Relaxed crystal structures

Zr3Re4Os5 (P3m1), relaxed in r2SCAN:
{"group": "P3m1", "cell": {"a": 5.167, "c": 8.558}, "sites": [["Zr", "1b", "1/3", "2/3", 0.07], ["Re", "1b", "1/3", "2/3", 0.4066], ["Zr", "1c", "2/3", "1/3", 0.5606], ["Zr", "1c", "2/3", "1/3", 0.9376], ["Os", "1a", 0, 0, 0.0082], ["Os", "1a", 0, 0, 0.5001], ["Os", "3d", 0.8269, 0.1731, 0.2585], ["Re", "3d", 0.1726, 0.8274, 0.7499]]}

Zr2Os5IrB (I4mm), relaxed in r2SCAN:
{"group": "I4mm", "cell": {"a": 5.703, "c": 8.11}, "sites": [["Zr", "4b", 0, 0.5, 0.25], ["Os", "8c", 0.2622, 0.2622, -0.0006], ["Os", "2a", 0, 0, 0.2595], ["Ir", "2a", 0, 0, 0.7397], ["B", "2a", 0, 0, -0.0014]]}

LaZr2Os5Ir (I4mm), relaxed in r2SCAN:
{"group": "I4mm", "cell": {"a": 3.221, "c": 30.899}, "sites": [["La", "2a", 0, 0, 0], ["Ir", "2a", 0, 0, 0.577], ["Os", "2a", 0, 0, 0.1186], ["Zr", "2a", 0, 0, 0.6742], ["Os", "2a", 0, 0, 0.222], ["Os", "2a", 0, 0, 0.7782], ["Zr", "2a", 0, 0, 0.3255], ["Os", "2a", 0, 0, 0.8818], ["Os", "2a", 0, 0, 0.4249]]}

ZrOs2 (I4/mmm), relaxed in r2SCAN:
{"group": "I4/mmm", "cell": {"a": 3.227, "c": 9.516}, "sites": [["Zr", "2a", 0, 0, 0], ["Os", "4e", 0, 0, 0.3369]]}

Zr2Re4Os3 (Immm), relaxed in r2SCAN:
{"group": "Immm", "cell": {"a": 8.432, "b": 8.703, "c": 3.911}, "sites": [["Zr", "4e", 0.3291, 0, 0], ["Os", "2a", 0, 0, 0], ["Os", "4g", 0, 0.3074, 0], ["Re", "8n", 0.342, 0.3324, 0]]}

ZrOs2 (I4/mmm), relaxed in PBE:
{"group": "I4/mmm", "cell": {"a": 3.252, "c": 9.495}, "sites": [["Zr", "2a", 0, 0, 0], ["Os", "4e", 0, 0, 0.3372]]}

Zr2Re6Pt (Immm), relaxed in r2SCAN:
{"group": "Immm", "cell": {"a": 8.565, "b": 8.737, "c": 3.905}, "sites": [["Zr", "4e", 0.3255, 0, 0], ["Pt", "2a", 0, 0, 0], ["Re", "4g", 0, 0.3076, 0], ["Re", "8n", 0.3444, 0.3302, 0]]}

ZrOs2 (Fd-3m), relaxed in r2SCAN:
{"group": "Fd-3m", "origin": 2, "cell": {"a": 7.383}, "sites": [["Zr", "8a", 0.125, 0.125, 0.125], ["Os", "16d", 0.5, 0.5, 0.5]]}
